Relaxed point defects in Ti5Al2C3 (R-3m)

Each is one defect in a periodic cell, named by the atoms that it adds and removes. Nearby atoms may have rearranged, and its site needn't be the most stable one. Unless it was free, the lattice is the bulk crystal's, which may come from another functional.

Fe in place of one Al atom (Al17C27FeTi45, net moment 2 μB), relaxed in PBEsol:
90
Lattice="-3.0453 3.5164 16.0715 -7.6133 -4.3955 16.0715 -1.5227 -0.8791 32.1429" pbc="T T T"
Ti -3.038 -1.754 6.9
Ti -1.498 0.868 6.881
C -1.518 -0.877 8.046
Al -3.04 -1.755 11.439
Al -1.525 0.883 11.443
Ti -4.565 -2.636 13.724
Ti -3.043 0.002 13.725
C -6.087 -3.514 14.793
C -4.565 -0.878 14.796
C -1.521 -0.878 14.797
C -3.043 1.759 14.794
Ti -7.61 -4.394 16.072
Ti -6.086 -1.759 16.077
Ti -3.043 -1.757 16.082
Ti -4.562 0.88 16.077
C -4.569 -2.638 17.366
C -3.042 0.006 17.366
Ti -6.107 -3.526 18.439
Ti -4.568 -0.877 18.434
Ti -1.517 -0.876 18.435
Ti -3.043 1.78 18.439
Al -6.134 -1.809 20.703
Al -3.041 -1.756 20.702
Al -4.542 0.952 20.703
Ti -6.11 -3.528 22.953
Ti -7.611 -0.883 22.972
Ti -4.569 -0.875 22.956
Ti -1.515 -0.875 22.955
Ti -3.043 1.785 22.953
C -7.611 -2.638 24.116
C -4.569 -2.638 24.091
C -6.087 0.001 24.103
C -3.042 0.006 24.091
Ti -6.084 -1.758 25.239
Ti -3.042 -1.757 25.229
Ti -4.561 0.878 25.239
Ti -7.611 -4.394 25.255
Al -6.085 -3.513 27.515
Al -7.61 -0.877 27.51
Al -4.56 -0.879 27.511
Al -1.523 -0.88 27.51
Al -3.043 1.754 27.514
Ti -7.612 -4.395 29.797
Ti -9.134 -1.756 29.795
Ti -6.088 -1.755 29.798
Ti -3.041 -1.756 29.796
Ti -4.565 0.881 29.796
C -7.611 -2.636 30.865
C -4.565 -2.636 30.865
C -6.088 0.002 30.868
C -3.043 0.002 30.866
Ti -9.136 -3.516 32.149
Ti -6.088 -3.515 32.147
Ti -7.612 -0.875 32.149
Ti -4.564 -0.874 32.149
C -7.611 -4.394 33.429
C -9.134 -1.756 33.421
C -6.088 -1.756 33.428
C -3.042 -1.756 33.42
C -4.561 0.879 33.438
Ti -7.614 -2.634 34.491
Ti -4.562 -2.634 34.491
Ti -6.088 -0.001 34.505
Ti -3.025 -0.009 34.511
Al -6.089 -3.516 36.775
Al -9.157 -3.443 36.774
Fe -10.666 -0.884 36.778
Al -7.679 -0.892 36.774
Al -4.491 -0.893 36.774
Ti -7.615 -2.633 39.043
Ti -6.088 -0.003 39.027
C -7.611 -4.395 40.174
C -9.135 -1.756 40.188
C -6.088 -1.756 40.175
C -4.561 0.878 40.162
Ti -9.136 -3.518 41.311
Ti -6.087 -3.515 41.312
Ti -7.609 -0.873 41.311
Ti -4.566 -0.873 41.311
Al -7.61 -2.636 43.581
Al -6.087 0.006 43.582
Ti -9.133 -3.516 45.866
Ti -7.609 -0.878 45.869
C -9.133 -1.757 46.936
Ti -10.658 -2.637 48.22
C -9.133 -3.515 49.492
C -7.61 -0.878 49.5
Ti -9.134 -1.76 50.563
Al -10.605 -2.693 52.846
Ti -10.66 -2.637 57.383
